Relaxed point defects in OsGa2 (Fddd)

Each is one defect in a periodic cell, named by the atoms that it adds and removes. Nearby atoms may have rearranged, and its site needn't be the most stable one. Unless it was free, the lattice is the bulk crystal's, which may come from another functional.

One interstitial H atom (Ga84HOs42, charge +1), relaxed in r2SCAN+rVV10:
127
Lattice="0 -11.758 -4.3455 8.2183 -4.7032 8.6909 -4.1092 0 13.0364" pbc="T T T"
Ga 0.681 -8.225 -2.163
Ga 1.375 -11.75 0
Os -0.003 -9.402 0
Ga 2.734 -9.401 -0.002
Ga 1.373 -7.05 0
Os 0.001 -4.697 0.002
Os 2.056 -12.934 2.172
Ga 4.779 -12.923 2.175
Ga 0.682 -10.58 2.174
Ga 3.424 -10.577 2.169
Ga -0.681 -8.23 2.171
Os 2.057 -8.229 2.172
Ga 0.68 -5.881 2.175
Ga -0.681 -3.529 2.172
Os 2.057 -3.525 2.172
Ga 0.691 -1.178 2.183
Os 0.002 -11.763 4.342
Ga 2.728 -11.755 4.345
Ga -1.36 -9.41 4.339
Ga 1.38 -9.4 4.345
Os 4.105 -9.4 4.347
Os -0.003 -7.055 4.349
Ga 2.735 -7.051 4.347
Ga -1.371 -4.701 4.346
Ga 1.37 -4.7 4.344
Os 4.108 -4.699 4.35
Os -0.002 -2.349 4.346
Ga 2.736 -2.348 4.347
Os 4.104 -14.105 4.351
Ga 6.748 -14.006 4.387
Ga 5.451 -11.714 4.353
Ga -3.212 -10.591 6.443
Ga 7.541 -15.279 6.507
Ga 0.691 -12.944 6.519
Ga 3.424 -12.929 6.523
Os 6.152 -12.913 6.544
Ga -0.597 -10.583 6.521
Os 2.064 -10.581 6.518
Ga 4.786 -10.573 6.532
Ga 7.533 -10.58 6.52
Os -2.046 -8.24 6.518
Ga 0.692 -8.218 6.521
Ga 3.429 -8.23 6.521
Os 6.168 -8.234 6.515
Ga -0.682 -5.878 6.516
Os 2.056 -5.879 6.518
Ga 4.781 -5.888 6.515
Os -2.054 -3.532 6.516
Ga 0.675 -3.529 6.516
Ga 3.41 -3.529 6.521
Os 6.139 -3.525 6.515
Ga -0.681 -1.178 6.513
Ga -2.729 -0.037 8.644
Ga 6.848 -16.454 8.687
Ga 2.735 -14.109 8.694
Ga 5.478 -14.105 8.697
Ga -1.354 -11.751 8.69
Ga 1.385 -11.756 8.695
Os 4.105 -11.755 8.699
Ga 6.848 -11.749 8.703
Ga -2.732 -9.392 8.704
Os 0.005 -9.398 8.698
Ga 2.74 -9.401 8.696
Ga 5.485 -9.404 8.696
Ga -1.371 -7.051 8.69
Ga 1.373 -7.053 8.694
Os 4.109 -7.05 8.696
Ga 6.845 -7.06 8.691
Ga -2.735 -4.704 8.688
Os -0.004 -4.703 8.692
Ga 2.723 -4.703 8.694
Ga 5.448 -4.715 8.701
Ga -1.366 -2.361 8.691
Ga 1.369 -2.352 8.688
Os 6.166 -15.286 10.859
Ga -0.68 -12.935 10.863
Os 2.058 -12.936 10.865
Ga 4.786 -12.939 10.871
Os -2.054 -10.584 10.858
Ga 0.687 -10.581 10.867
Ga 3.428 -10.582 10.865
Os 6.166 -10.584 10.867
Ga -0.679 -8.228 10.864
Os 2.059 -8.229 10.864
Ga 4.794 -8.231 10.867
Os -2.056 -5.881 10.859
Ga 0.681 -5.881 10.865
Ga 3.427 -5.879 10.865
Os 6.177 -5.875 10.856
Ga -3.421 -3.536 10.862
Ga -0.677 -3.534 10.865
Os 2.056 -3.527 10.862
Ga 4.786 -3.524 10.872
Os -2.047 -1.173 10.86
Ga 1.365 -14.103 13.03
Os 4.105 -14.12 13.048
Os -0.003 -11.755 13.036
Ga 2.735 -11.752 13.034
Ga 5.483 -11.758 13.037
Ga 1.373 -9.401 13.036
Os 4.109 -9.405 13.038
Os -0.004 -7.052 13.038
Ga 2.736 -7.052 13.037
Ga 5.489 -7.052 13.029
Ga -1.372 -4.705 13.038
Ga 1.372 -4.702 13.034
Os 4.108 -4.7 13.035
Ga -2.725 -2.356 13.034
Os -0.001 -2.348 13.037
Os -4.101 -0.014 13.025
Ga 3.431 -12.929 15.195
Os 2.055 -10.583 15.207
Ga 4.788 -10.583 15.21
Ga 0.682 -8.228 15.211
Ga 3.426 -8.235 15.205
Ga -0.681 -5.878 15.21
Os 2.057 -5.88 15.208
Ga 4.785 -5.893 15.191
Ga 0.682 -3.531 15.21
Ga 3.428 -3.531 15.208
H 3.465 -15.261 16.221
Os 4.094 -11.771 17.383
Ga 2.739 -9.401 17.38
Ga 1.375 -7.05 17.38
Os 4.111 -7.056 17.377
Ga 2.741 -4.701 17.382
Ga 3.436 -5.91 19.543
